Relaxed structures: F-43m SiC(100) on P63mc CdS(10-10)

6 cells of SiC(100) on 2 of CdS(10-10), with [010] along [1-210]; the film is strained by +3.6% and −4.6% in the plane and +0.8% along its normal. The learned potential PET-MAD placed the film on the substrate, for up to three pairs of terminations. DFT then relaxed up to 6 Å on each side of the interface, with the rest of the substrate held and the rest of the film rigid, and the same atoms of each slab alone.

The interface (54 C, 24 Cd, 24 S and 54 Si atoms), relaxed in r2SCAN+rVV10:
156
Lattice="4.1492 0 0 0 13.5215 0 0 0 53.76" pbc="T T F"
S 2.075 4.019 6.805
S 2.075 10.78 6.805
Cd 2.078 6.305 7.557
Cd 2.078 13.066 7.557
Cd 0 3.365 8.046
Cd 0 10.125 8.046
S 0.002 0.775 8.194
S 0.002 7.536 8.194
S 0 4.176 10.511
S 0 10.937 10.511
Cd 0 6.713 10.613
Cd 0 13.474 10.613
S 2.075 0.842 11.737
Cd 2.075 3.383 11.737
S 2.075 7.603 11.737
Cd 2.075 10.144 11.737
Cd 2.075 0.003 14.133
S 2.075 4.223 14.133
Cd 2.075 6.764 14.133
S 2.075 10.984 14.133
S 0 0.842 15.331
Cd 0 3.383 15.331
S 0 7.603 15.331
Cd 0 10.144 15.331
Cd 0 0.003 17.726
S 0 4.223 17.726
Cd 0 6.764 17.726
S 0 10.984 17.726
S 2.075 0.842 18.924
Cd 2.075 3.383 18.924
S 2.075 7.603 18.924
Cd 2.075 10.144 18.924
Cd 2.075 0.003 21.32
S 2.075 4.223 21.32
Cd 2.075 6.764 21.32
S 2.075 10.984 21.32
Cd 0.027 3.253 22.403
Cd 0.009 10.07 22.354
S 0.029 7.607 22.618
S 0.045 0.721 22.772
S 3.628 4.756 24.28
S 3.758 10.811 24.718
Cd 0.263 13.192 25.131
Cd 0.056 7.32 25.227
Cd 1.609 3.983 25.502
Cd 1.851 9.887 25.969
S 2.635 6.057 26.942
S 2.415 0.905 27.014
C 0.632 8.488 27.127
C 1.158 13.048 27.244
C 0.476 3.451 27.259
Si 3.855 4.723 28.25
Si 1.568 7.34 28.271
Si 3.748 9.523 28.289
Si 1.945 11.588 28.334
Si 4.003 0.268 28.414
Si 1.595 2.673 28.356
C 0.651 6.037 29.335
C 2.744 3.737 29.418
C 2.745 8.322 29.38
C 0.73 10.574 29.398
C 0.718 1.48 29.494
C 2.882 12.749 29.47
Si 3.8 2.642 30.531
Si 1.715 4.917 30.471
Si 3.78 7.153 30.462
Si 1.738 9.415 30.507
Si 1.79 0.366 30.555
Si 3.879 11.642 30.56
C 2.791 1.513 31.634
C 0.696 3.782 31.6
C 2.762 6.03 31.584
C 0.69 8.275 31.584
C 2.795 10.523 31.616
C 0.745 12.773 31.643
Si 3.834 0.386 32.72
Si 1.739 2.652 32.707
Si 3.809 4.905 32.695
Si 1.736 7.153 32.693
Si 3.821 9.393 32.707
Si 1.764 11.645 32.724
C 0.71 1.515 33.804
C 2.784 3.769 33.804
C 0.71 6.022 33.804
C 2.784 8.276 33.804
C 0.71 10.53 33.804
C 2.784 12.783 33.804
Si 1.747 0.388 34.9
Si 3.822 2.642 34.9
Si 1.747 4.896 34.9
Si 3.822 7.149 34.9
Si 1.747 9.403 34.9
Si 3.822 11.656 34.9
C 2.784 1.515 35.996
C 0.71 3.769 35.996
C 2.784 6.022 35.996
C 0.71 8.276 35.996
C 2.784 10.53 35.996
C 0.71 12.783 35.996
Si 3.822 0.388 37.092
Si 1.747 2.642 37.092
Si 3.822 4.896 37.092
Si 1.747 7.149 37.092
Si 3.822 9.403 37.092
Si 1.747 11.656 37.092
C 0.71 1.515 38.187
C 2.784 3.769 38.187
C 0.71 6.022 38.187
C 2.784 8.276 38.187
C 0.71 10.53 38.187
C 2.784 12.783 38.187
Si 1.747 0.388 39.283
Si 3.822 2.642 39.283
Si 1.747 4.896 39.283
Si 3.822 7.149 39.283
Si 1.747 9.403 39.283
Si 3.822 11.656 39.283
C 2.784 1.515 40.379
C 0.71 3.769 40.379
C 2.784 6.022 40.379
C 0.71 8.276 40.379
C 2.784 10.53 40.379
C 0.71 12.783 40.379
Si 3.821 0.39 41.467
Si 1.747 2.641 41.467
Si 3.821 4.897 41.467
Si 1.747 7.148 41.467
Si 3.821 9.405 41.467
Si 1.747 11.655 41.467
C 0.708 1.516 42.566
C 2.784 3.77 42.565
C 0.708 6.023 42.566
C 2.784 8.277 42.565
C 0.708 10.53 42.566
C 2.784 12.784 42.565
Si 1.75 0.38 43.651
Si 3.813 2.651 43.653
Si 1.75 4.887 43.651
Si 3.813 7.158 43.653
Si 1.75 9.394 43.651
Si 3.813 11.665 43.653
C 2.781 1.515 44.732
C 2.781 6.022 44.732
C 2.781 10.529 44.732
C 0.708 3.769 44.786
C 0.708 8.276 44.786
C 0.708 12.784 44.786
Si 3.989 0.576 45.821
Si 1.57 2.447 45.818
Si 3.989 5.083 45.821
Si 1.57 6.954 45.818
Si 3.989 9.59 45.821
Si 1.57 11.461 45.818
C 0.693 1.525 46.981
C 0.693 6.033 46.981
C 0.693 10.54 46.981

The strained slab of F-43m SiC(100) alone (54 C and 54 Si atoms), relaxed in r2SCAN+rVV10:
108
Lattice="4.1492 0 0 0 13.5215 0 0 0 33.6" pbc="T T F"
C 0.807 3.868 6.908
C 1.233 12.94 7.139
C 0.151 8.094 7.152
Si 4.004 0.148 8.017
Si 3.973 4.699 8.046
Si 1.542 7.354 8.017
Si 3.659 9.542 8.047
Si 1.881 11.506 8.049
Si 1.558 2.847 8.066
C 0.713 1.492 9.069
C 2.784 3.75 9.146
C 0.674 6.032 9.081
C 2.687 8.302 9.163
C 0.698 10.519 9.161
C 2.858 12.732 9.168
Si 1.772 0.355 10.19
Si 3.816 2.615 10.217
Si 1.735 4.899 10.209
Si 3.773 7.164 10.197
Si 1.69 9.41 10.267
Si 3.856 11.629 10.269
C 2.78 1.497 11.31
C 0.702 3.758 11.309
C 2.766 6.018 11.31
C 0.67 8.259 11.335
C 2.773 10.519 11.346
C 0.728 12.782 11.334
Si 3.82 0.374 12.416
Si 1.74 2.633 12.411
Si 3.81 4.885 12.41
Si 1.727 7.143 12.416
Si 3.801 9.392 12.431
Si 1.747 11.648 12.43
C 0.7 1.505 13.517
C 2.774 3.759 13.517
C 0.7 6.013 13.517
C 2.774 8.266 13.517
C 0.7 10.52 13.517
C 2.774 12.773 13.517
Si 1.737 0.379 14.613
Si 3.812 2.632 14.613
Si 1.737 4.886 14.613
Si 3.812 7.139 14.613
Si 1.737 9.393 14.613
Si 3.812 11.646 14.613
C 2.774 1.505 15.709
C 0.7 3.759 15.709
C 2.774 6.013 15.709
C 0.7 8.266 15.709
C 2.774 10.52 15.709
C 0.7 12.773 15.709
Si 3.812 0.379 16.805
Si 1.737 2.632 16.805
Si 3.812 4.886 16.805
Si 1.737 7.139 16.805
Si 3.812 9.393 16.805
Si 1.737 11.646 16.805
C 0.7 1.505 17.9
C 2.774 3.759 17.9
C 0.7 6.013 17.9
C 2.774 8.266 17.9
C 0.7 10.52 17.9
C 2.774 12.773 17.9
Si 1.737 0.379 18.996
Si 3.812 2.632 18.996
Si 1.737 4.886 18.996
Si 3.812 7.139 18.996
Si 1.737 9.393 18.996
Si 3.812 11.646 18.996
C 2.774 1.505 20.092
C 0.7 3.759 20.092
C 2.774 6.013 20.092
C 0.7 8.266 20.092
C 2.774 10.52 20.092
C 0.7 12.773 20.092
Si 3.811 0.38 21.18
Si 1.737 2.631 21.18
Si 3.811 4.888 21.18
Si 1.737 7.138 21.18
Si 3.811 9.395 21.18
Si 1.737 11.645 21.18
C 0.698 1.506 22.28
C 2.774 3.76 22.278
C 0.698 6.013 22.28
C 2.774 8.267 22.278
C 0.698 10.521 22.28
C 2.774 12.774 22.278
Si 1.74 0.37 23.365
Si 3.803 2.641 23.366
Si 1.74 4.877 23.365
Si 3.803 7.148 23.366
Si 1.74 9.384 23.365
Si 3.803 11.656 23.366
C 2.771 1.505 24.445
C 2.771 6.012 24.445
C 2.771 10.519 24.445
C 0.698 3.759 24.499
C 0.698 8.267 24.499
C 0.698 12.774 24.499
Si 3.979 0.566 25.534
Si 1.56 2.437 25.531
Si 3.979 5.073 25.534
Si 1.56 6.944 25.531
Si 3.979 9.58 25.534
Si 1.56 11.451 25.531
C 0.683 1.516 26.694
C 0.683 6.023 26.694
C 0.683 10.53 26.694

The interface (54 C, 24 Cd, 24 S and 54 Si atoms), relaxed in r2SCAN+rVV10:
156
Lattice="4.1492 0 0 0 13.5215 0 0 0 53.76" pbc="T T F"
S 2.075 4.019 6.621
S 2.075 10.78 6.621
Cd 2.078 6.305 7.373
Cd 2.078 13.066 7.373
Cd 0 3.365 7.861
Cd 0 10.125 7.861
S 0.002 0.775 8.01
S 0.002 7.536 8.01
S 0 4.176 10.327
S 0 10.937 10.327
Cd 0 6.713 10.429
Cd 0 13.474 10.429
S 2.075 0.842 11.553
Cd 2.075 3.383 11.553
S 2.075 7.603 11.553
Cd 2.075 10.144 11.553
Cd 2.075 0.003 13.949
S 2.075 4.223 13.949
Cd 2.075 6.764 13.949
S 2.075 10.984 13.949
S 0 0.842 15.147
Cd 0 3.383 15.147
S 0 7.603 15.147
Cd 0 10.144 15.147
Cd 0 0.003 17.542
S 0 4.223 17.542
Cd 0 6.764 17.542
S 0 10.984 17.542
S 2.075 0.842 18.74
Cd 2.075 3.383 18.74
S 2.075 7.603 18.74
Cd 2.075 10.144 18.74
Cd 2.075 0.003 21.136
S 2.075 4.223 21.136
Cd 2.075 6.764 21.136
S 2.075 10.984 21.136
S 0.068 7.752 22.25
S 4.091 0.858 22.282
Cd 0.007 3.385 22.404
Cd 0.03 10.336 22.511
Cd 1.199 6.511 24.191
Cd 2.918 0.162 24.54
S 0.145 4.336 24.748
S 3.248 11.24 24.768
S 3.244 7.511 25.45
S 0.814 1.141 25.517
Cd 2.033 4.143 26.562
Si 0.176 10.852 26.661
Cd 1.915 9.167 26.751
Si 3.878 6.734 27.341
Si 0.073 1.676 27.395
C 2.926 0.8 28.193
C 0.889 3.051 28.174
C 3.025 5.433 28.155
C 0.945 7.696 28.209
C 3.404 10.391 28.318
C 0.412 11.652 28.306
Si 4.037 4.235 29.232
Si 1.972 1.952 29.278
Si 1.949 6.53 29.281
Si 4.09 8.859 29.308
Si 1.932 11.054 29.311
Si 3.902 13.188 29.257
C 0.889 0.818 30.359
C 2.978 3.139 30.362
C 0.926 5.372 30.354
C 3.001 7.682 30.358
C 0.981 9.886 30.438
C 2.909 12.165 30.451
Si 4.019 1.99 31.454
Si 1.954 4.252 31.47
Si 4.036 6.515 31.459
Si 1.975 8.76 31.511
Si 4.017 11.027 31.496
Si 1.913 13.288 31.515
C 2.981 0.886 32.583
C 0.909 3.125 32.566
C 2.99 5.392 32.565
C 0.917 7.633 32.577
C 3 9.891 32.592
C 0.896 12.144 32.597
Si 1.948 2.005 33.677
Si 4.023 4.258 33.677
Si 1.948 6.512 33.677
Si 4.023 8.765 33.677
Si 1.948 11.019 33.677
Si 4.023 13.273 33.677
C 0.911 0.878 34.773
C 2.986 3.131 34.773
C 0.911 5.385 34.773
C 2.986 7.639 34.773
C 0.911 9.892 34.773
C 2.986 12.146 34.773
Si 4.023 2.005 35.869
Si 1.948 4.258 35.869
Si 4.023 6.512 35.869
Si 1.948 8.765 35.869
Si 4.023 11.019 35.869
Si 1.948 13.273 35.869
C 2.986 0.878 36.965
C 0.911 3.131 36.965
C 2.986 5.385 36.965
C 0.911 7.639 36.965
C 2.986 9.892 36.965
C 0.911 12.146 36.965
Si 1.948 2.005 38.06
Si 4.023 4.258 38.06
Si 1.948 6.512 38.06
Si 4.023 8.765 38.06
Si 1.948 11.019 38.06
Si 4.023 13.273 38.06
C 0.911 0.878 39.156
C 2.986 3.131 39.156
C 0.911 5.385 39.156
C 2.986 7.639 39.156
C 0.911 9.892 39.156
C 2.986 12.146 39.156
Si 4.023 2.005 40.252
Si 1.948 4.258 40.252
Si 4.023 6.512 40.252
Si 1.948 8.765 40.252
Si 4.023 11.019 40.252
Si 1.948 13.273 40.252
C 2.995 0.868 41.344
C 0.9 3.143 41.344
C 2.995 5.375 41.344
C 0.9 7.65 41.344
C 2.995 9.882 41.344
C 0.9 12.157 41.344
Si 1.948 2.006 42.404
Si 1.948 6.513 42.404
Si 1.948 11.02 42.404
Si 4.022 4.259 42.472
Si 4.022 8.766 42.472
Si 4.022 13.273 42.472
C 0.966 0.934 43.541
C 2.928 3.077 43.54
C 0.966 5.441 43.541
C 2.928 7.584 43.54
C 0.966 9.948 43.541
C 2.928 12.092 43.54
Si 1.948 4.259 44.638
Si 1.948 8.766 44.638
Si 1.948 13.273 44.638
Si 4.022 2.007 44.669
Si 4.022 6.514 44.669
Si 4.022 11.021 44.669
C 3.432 0.402 45.606
C 0.464 3.609 45.606
C 3.432 4.909 45.606
C 0.464 8.116 45.606
C 3.432 9.416 45.606
C 0.464 12.623 45.606
Si 4.04 4.281 47.244
Si 4.04 8.788 47.244
Si 4.04 13.295 47.244

The strained slab of F-43m SiC(100) alone (54 C and 54 Si atoms), relaxed in r2SCAN+rVV10:
108
Lattice="4.1492 0 0 0 13.5215 0 0 0 33.6" pbc="T T F"
Si 4.065 2.026 6.496
Si 4.064 6.534 6.497
Si 4.065 11.041 6.496
C 3.504 1.406 8.16
C 0.487 2.638 8.159
C 3.503 5.913 8.161
C 0.487 7.144 8.16
C 3.504 10.421 8.16
C 0.487 11.652 8.159
Si 1.995 2.022 9.117
Si 4.071 4.276 9.089
Si 1.995 6.529 9.118
Si 4.07 8.783 9.089
Si 1.996 11.036 9.117
Si 4.071 13.29 9.089
C 1.019 0.835 10.221
C 2.973 3.207 10.22
C 1.019 5.343 10.221
C 2.973 7.715 10.221
C 1.019 9.85 10.22
C 2.973 12.223 10.22
Si 4.07 2.021 11.283
Si 4.07 6.528 11.283
Si 4.071 11.036 11.282
Si 1.996 4.275 11.36
Si 1.996 8.783 11.36
Si 1.995 13.289 11.36
C 3.043 0.905 12.418
C 0.947 3.137 12.418
C 3.043 5.413 12.418
C 0.947 7.645 12.418
C 3.044 9.92 12.418
C 0.947 12.152 12.419
Si 1.996 2.022 13.515
Si 4.07 4.275 13.515
Si 1.996 6.529 13.515
Si 4.07 8.783 13.515
Si 1.996 11.036 13.515
Si 4.07 13.29 13.515
C 0.958 0.895 14.611
C 3.033 3.148 14.611
C 0.958 5.402 14.611
C 3.033 7.656 14.611
C 0.958 9.909 14.611
C 3.033 12.163 14.611
Si 4.07 2.022 15.707
Si 1.996 4.275 15.707
Si 4.07 6.529 15.707
Si 1.996 8.783 15.707
Si 4.07 11.036 15.707
Si 1.996 13.29 15.707
C 3.033 0.895 16.802
C 0.958 3.148 16.802
C 3.033 5.402 16.802
C 0.958 7.656 16.802
C 3.033 9.909 16.802
C 0.958 12.163 16.802
Si 1.996 2.022 17.898
Si 4.07 4.275 17.898
Si 1.996 6.529 17.898
Si 4.07 8.783 17.898
Si 1.996 11.036 17.898
Si 4.07 13.29 17.898
C 0.958 0.895 18.994
C 3.033 3.148 18.994
C 0.958 5.402 18.994
C 3.033 7.656 18.994
C 0.958 9.909 18.994
C 3.033 12.163 18.994
Si 4.07 2.022 20.09
Si 1.996 4.275 20.09
Si 4.07 6.529 20.09
Si 1.996 8.783 20.09
Si 4.07 11.036 20.09
Si 1.996 13.29 20.09
C 3.042 0.885 21.182
C 0.947 3.16 21.182
C 3.042 5.392 21.182
C 0.947 7.667 21.182
C 3.042 9.899 21.182
C 0.947 12.174 21.182
Si 1.995 2.023 22.242
Si 1.995 6.53 22.242
Si 1.995 11.037 22.242
Si 4.069 4.276 22.31
Si 4.069 8.783 22.31
Si 4.069 13.29 22.31
C 1.013 0.951 23.378
C 2.975 3.094 23.378
C 1.013 5.458 23.378
C 2.975 7.601 23.378
C 1.013 9.965 23.378
C 2.975 12.109 23.378
Si 4.069 2.024 24.507
Si 1.995 4.276 24.476
Si 4.069 6.531 24.507
Si 1.995 8.783 24.476
Si 4.069 11.039 24.507
Si 1.995 13.29 24.476
C 3.479 0.419 25.444
C 0.511 3.626 25.444
C 3.479 4.926 25.444
C 0.511 8.133 25.444
C 3.479 9.433 25.444
C 0.511 12.64 25.444
Si 4.087 4.298 27.082
Si 4.087 8.805 27.082
Si 4.087 13.312 27.082
